Relaxed crystal structures

InAlCl4 (Pnma), relaxed in r2SCAN:
{"group": "Pnma", "cell": {"a": 10.689, "b": 7.06, "c": 9.468}, "sites": [["In", "4c", 0.2088, 0.25, 0.2304], ["Al", "4c", 0.0658, 0.25, 0.6856], ["Cl", "4c", 0.9024, 0.25, 0.5557], ["Cl", "4c", 0.2359, 0.25, 0.5645], ["Cl", "8d", 0.0661, 0.0038, 0.8197]]}

InAlCl4 (P21/c), relaxed in r2SCAN:
{"group": "P2_1/c", "cell": {"a": 7.26, "b": 10.531, "c": 11.633, "beta": 126.38}, "sites": [["In", "4e", 0.0371, 0.1989, 0.2011], ["Al", "4e", 0.4389, 0.0549, 0.6881], ["Cl", "4e", 0.198, 0.5844, 0.6697], ["Cl", "4e", 0.274, 0.2173, 0.5508], ["Cl", "4e", 0.2998, 0.0403, 0.8074], ["Cl", "4e", 0.3806, 0.6163, 0.0712]]}

InAlF4 (I4/mcm), relaxed in r2SCAN:
{"group": "I4/mcm", "cell": {"a": 5.073, "c": 12.762}, "sites": [["In", "4b", 0, 0.5, 0.25], ["Al", "4c", 0, 0, 0], ["F", "8f", 0, 0, 0.1392], ["F", "8h", 0.2969, 0.7969, 0]]}

InAl2Cl7 (C2), relaxed in r2SCAN:
{"group": "C2", "cell": {"a": 11.498, "b": 6.025, "c": 9.938, "beta": 117.23}, "sites": [["In", "2b", 0, 0.12, 0.5], ["Al", "4c", 0.1095, 0.6578, 0.2118], ["Cl", "2a", 0, -0.1346, 0], ["Cl", "4c", 0.207, -0.0939, 0.3791], ["Cl", "4c", 0.2439, 0.4536, 0.1799], ["Cl", "4c", -0.0345, 0.484, 0.247]]}

InPF6 (R-3), relaxed in r2SCAN:
{"group": "R-3", "cell": {"a": 7.328, "c": 7.449}, "sites": [["In", "3b", 0, 0, 0.5], ["P", "3a", 0, 0, 0], ["F", "18f", 0.1453, 0.2013, 0.1261]]}

InAlCl4 (P21/c), relaxed in r2SCAN:
{"group": "P2_1/c", "cell": {"a": 6.963, "b": 9.462, "c": 10.903, "beta": 87.83}, "sites": [["In", "4e", 0.3391, 0.2369, 0.1937], ["Al", "4e", 0.2177, 0.6903, 0.0669], ["Cl", "4e", 0.2888, 0.5705, 0.9044], ["Cl", "4e", 0.2219, 0.5617, 0.2297], ["Cl", "4e", -0.0565, 0.7899, 0.0542], ["Cl", "4e", 0.4361, 0.8505, 0.0825]]}

InAlCl4 (P212121), relaxed in r2SCAN:
{"group": "P2_12_12_1", "cell": {"a": 10.767, "b": 10.668, "c": 6.445}, "sites": [["In", "4a", 0.1287, 0.2055, 0.6813], ["Al", "4a", 0.0354, 0.4614, 0.2234], ["Cl", "4a", 0.0123, 0.4806, 0.5532], ["Cl", "4a", 0.1481, 0.2988, 0.1668], ["Cl", "4a", 0.8564, 0.4416, 0.0767], ["Cl", "4a", 0.1214, 0.6238, 0.0879]]}

InAlCl4 (I41/a), relaxed in r2SCAN:
{"group": "I4_1/a", "origin": 2, "cell": {"a": 6.667, "c": 15.85}, "sites": [["In", "4b", 0, 0.25, 0.625], ["Al", "4a", 0, 0.25, 0.125], ["Cl", "16f", 0.1249, 0.0133, 0.2011]]}

InAlCl4 (C2/c), relaxed in r2SCAN:
{"group": "I2/a", "cell": {"a": 6.318, "b": 16.063, "c": 6.967, "beta": 84.7}, "sites": [["In", "4e", 0.25, 0.6225, 0], ["Al", "4e", 0.25, 0.134, 0], ["Cl", "8f", -0.0038, 0.2109, 0.1314], ["Cl", "8f", 0.1354, 0.06, 0.775]]}
